Relaxed structures: Ta3Pd7Au2

In Ta3Pd7Au2, one Ta atom in 6 (next to 12 Pd) was replaced by Ti, Nb or W. All runs used one cell of 24 atoms, in which the atoms and the lattice relaxed.

Ta3Pd7Au2 (I4/mmm), relaxed in r2SCAN:
{"group": "I4/mmm", "cell": {"a": 3.938, "c": 24.128}, "sites": [["Au", "4e", 0, 0, 0.1662], ["Pd", "2b", 0, 0, 0.5], ["Pd", "4d", 0, 0.5, 0.25], ["Pd", "8g", 0, 0.5, 0.082], ["Ta", "2a", 0, 0, 0], ["Ta", "4e", 0, 0, 0.3343]]}

Ta3Pd7Au2 (I4/mmm), relaxed in PBEsol:
{"group": "I4/mmm", "cell": {"a": 3.918, "c": 23.947}, "sites": [["Au", "4e", 0, 0, 0.1662], ["Pd", "2b", 0, 0, 0.5], ["Pd", "4d", 0, 0.5, 0.25], ["Pd", "8g", 0, 0.5, 0.0821], ["Ta", "2a", 0, 0, 0], ["Ta", "4e", 0, 0, 0.3342]]}

Ta3Pd7Au2 (I4/mmm), relaxed in HSE06:
{"group": "I4/mmm", "cell": {"a": 3.934, "c": 24.059}, "sites": [["Au", "4e", 0, 0, 0.1662], ["Pd", "2b", 0, 0, 0.5], ["Pd", "4d", 0, 0.5, 0.25], ["Pd", "8g", 0, 0.5, 0.0822], ["Ta", "2a", 0, 0, 0], ["Ta", "4e", 0, 0, 0.3343]]}

Ta3Pd7Au2 (I4/mmm), relaxed in HSE03:
{"group": "I4/mmm", "cell": {"a": 3.937, "c": 24.075}, "sites": [["Au", "4e", 0, 0, 0.1662], ["Pd", "2b", 0, 0, 0.5], ["Pd", "4d", 0, 0.5, 0.25], ["Pd", "8g", 0, 0.5, 0.0821], ["Ta", "2a", 0, 0, 0], ["Ta", "4e", 0, 0, 0.3343]]}

Ti substituting for Ta (next to 12 Pd) in Ta3Pd7Au2 (I4/mmm), 1 in 6, relaxed in r2SCAN:
{"group": "Cmmm", "cell": {"a": 5.572, "b": 24.017, "c": 5.572}, "sites": [["Au", "4i", 0, 0.1661, 0], ["Au", "4j", 0, 0.3337, 0.5], ["Pd", "2b", 0, 0.5, 0], ["Pd", "2d", 0, 0, 0.5], ["Pd", "8m", 0.25, 0.25, 0.2499], ["Pd", "16r", 0.25, 0.0823, 0.25], ["Ta", "2c", 0, 0.5, 0.5], ["Ta", "4i", 0, 0.3351, 0], ["Ta", "4j", 0, 0.1649, 0.5], ["Ti", "2a", 0, 0, 0]]}

Ti substituting for Ta (next to 12 Pd) in Ta3Pd7Au2 (I4/mmm), 1 in 6, relaxed in PBEsol:
{"group": "Cmmm", "cell": {"a": 5.543, "b": 23.842, "c": 5.543}, "sites": [["Au", "4i", 0, 0.1661, 0], ["Au", "4j", 0, 0.3337, 0.5], ["Pd", "2b", 0, 0.5, 0], ["Pd", "2d", 0, 0, 0.5], ["Pd", "8m", 0.25, 0.25, 0.2499], ["Pd", "16r", 0.2499, 0.0823, 0.2499], ["Ta", "2c", 0, 0.5, 0.5], ["Ta", "4i", 0, 0.335, 0], ["Ta", "4j", 0, 0.165, 0.5], ["Ti", "2a", 0, 0, 0]]}

Ti substituting for Ta (next to 12 Pd) in Ta3Pd7Au2 (I4/mmm), 1 in 6, relaxed in HSE06:
{"group": "Cmmm", "cell": {"a": 5.569, "b": 23.931, "c": 5.57}, "sites": [["Au", "4i", 0, 0.1663, 0], ["Au", "4j", 0, 0.3335, 0.5], ["Pd", "2b", 0, 0.5, 0], ["Pd", "2d", 0, 0, 0.5], ["Pd", "8m", 0.25, 0.25, 0.2499], ["Pd", "16r", 0.25, 0.0826, 0.25], ["Ta", "2c", 0, 0.5, 0.5], ["Ta", "4i", 0, 0.3353, 0], ["Ta", "4j", 0, 0.1648, 0.5], ["Ti", "2a", 0, 0, 0]]}

Nb substituting for Ta (next to 12 Pd) in Ta3Pd7Au2 (I4/mmm), 1 in 6, relaxed in r2SCAN:
{"group": "Cmmm", "cell": {"a": 5.572, "b": 24.125, "c": 5.572}, "sites": [["Au", "4i", 0, 0.1662, 0], ["Au", "4j", 0, 0.3335, 0.5], ["Nb", "2a", 0, 0, 0], ["Pd", "2b", 0, 0.5, 0], ["Pd", "2d", 0, 0, 0.5], ["Pd", "8m", 0.25, 0.25, 0.2499], ["Pd", "16r", 0.2496, 0.4177, 0.2504], ["Ta", "2c", 0, 0.5, 0.5], ["Ta", "4i", 0, 0.3344, 0], ["Ta", "4j", 0, 0.1657, 0.5]]}

Nb substituting for Ta (next to 12 Pd) in Ta3Pd7Au2 (I4/mmm), 1 in 6, relaxed in PBEsol:
{"group": "Cmmm", "cell": {"a": 5.543, "b": 23.945, "c": 5.543}, "sites": [["Au", "4i", 0, 0.1662, 0], ["Au", "4j", 0, 0.3336, 0.5], ["Nb", "2a", 0, 0, 0], ["Pd", "2b", 0, 0.5, 0], ["Pd", "2d", 0, 0, 0.5], ["Pd", "8m", 0.25, 0.25, 0.2499], ["Pd", "16r", 0.2497, 0.4176, 0.2503], ["Ta", "2c", 0, 0.5, 0.5], ["Ta", "4i", 0, 0.3343, 0], ["Ta", "4j", 0, 0.1657, 0.5]]}

Nb substituting for Ta (next to 12 Pd) in Ta3Pd7Au2 (I4/mmm), 1 in 6, relaxed in HSE06:
{"group": "Cmmm", "cell": {"a": 5.566, "b": 24.047, "c": 5.566}, "sites": [["Au", "4i", 0, 0.1662, 0], ["Au", "4j", 0, 0.3336, 0.5], ["Nb", "2a", 0, 0, 0], ["Pd", "2b", 0, 0.5, 0], ["Pd", "2d", 0, 0, 0.5], ["Pd", "8m", 0.25, 0.25, 0.2499], ["Pd", "16r", 0.2497, 0.4176, 0.2502], ["Ta", "2c", 0, 0.5, 0.5], ["Ta", "4i", 0, 0.3344, 0], ["Ta", "4j", 0, 0.1656, 0.5]]}

W substituting for Ta (next to 12 Pd) in Ta3Pd7Au2 (I4/mmm), 1 in 6, relaxed in r2SCAN:
{"group": "Cmmm", "cell": {"a": 5.56, "b": 24.096, "c": 5.56}, "sites": [["Au", "4i", 0, 0.1664, 0], ["Au", "4j", 0, 0.3347, 0.5], ["Pd", "2b", 0, 0.5, 0], ["Pd", "2d", 0, 0, 0.5], ["Pd", "8m", 0.25, 0.25, 0.2507], ["Pd", "16r", 0.2483, 0.0816, 0.2482], ["Ta", "2c", 0, 0.5, 0.5], ["Ta", "4i", 0, 0.3344, 0], ["Ta", "4j", 0, 0.1655, 0.5], ["W", "2a", 0, 0, 0]]}

W substituting for Ta (next to 12 Pd) in Ta3Pd7Au2 (I4/mmm), 1 in 6, relaxed in PBEsol:
{"group": "Cmmm", "cell": {"a": 5.533, "b": 23.913, "c": 5.533}, "sites": [["Au", "4i", 0, 0.1665, 0], ["Au", "4j", 0, 0.3347, 0.5], ["Pd", "2b", 0, 0.5, 0], ["Pd", "2d", 0, 0, 0.5], ["Pd", "8m", 0.25, 0.25, 0.2507], ["Pd", "16r", 0.2483, 0.0817, 0.2482], ["Ta", "2c", 0, 0.5, 0.5], ["Ta", "4i", 0, 0.3343, 0], ["Ta", "4j", 0, 0.1656, 0.5], ["W", "2a", 0, 0, 0]]}

W substituting for Ta (next to 12 Pd) in Ta3Pd7Au2 (I4/mmm), 1 in 6, relaxed in HSE06:
{"group": "Cmmm", "cell": {"a": 5.554, "b": 24.02, "c": 5.554}, "sites": [["Au", "4i", 0, 0.1665, 0], ["Au", "4j", 0, 0.3346, 0.5], ["Pd", "2b", 0, 0.5, 0], ["Pd", "2d", 0, 0, 0.5], ["Pd", "8m", 0.25, 0.25, 0.2507], ["Pd", "16r", 0.2483, 0.0818, 0.2482], ["Ta", "2c", 0, 0.5, 0.5], ["Ta", "4i", 0, 0.3345, 0], ["Ta", "4j", 0, 0.1654, 0.5], ["W", "2a", 0, 0, 0]]}

W substituting for Ta (next to 12 Pd) in Ta3Pd7Au2 (I4/mmm), 1 in 6, relaxed in HSE03:
{"group": "Cmmm", "cell": {"a": 5.559, "b": 24.036, "c": 5.559}, "sites": [["Au", "4i", 0, 0.1665, 0], ["Au", "4j", 0, 0.3346, 0.5], ["Pd", "2b", 0, 0.5, 0], ["Pd", "2d", 0, 0, 0.5], ["Pd", "8m", 0.25, 0.25, 0.2507], ["Pd", "16r", 0.2483, 0.0817, 0.2482], ["Ta", "2c", 0, 0.5, 0.5], ["Ta", "4i", 0, 0.3345, 0], ["Ta", "4j", 0, 0.1654, 0.5], ["W", "2a", 0, 0, 0]]}
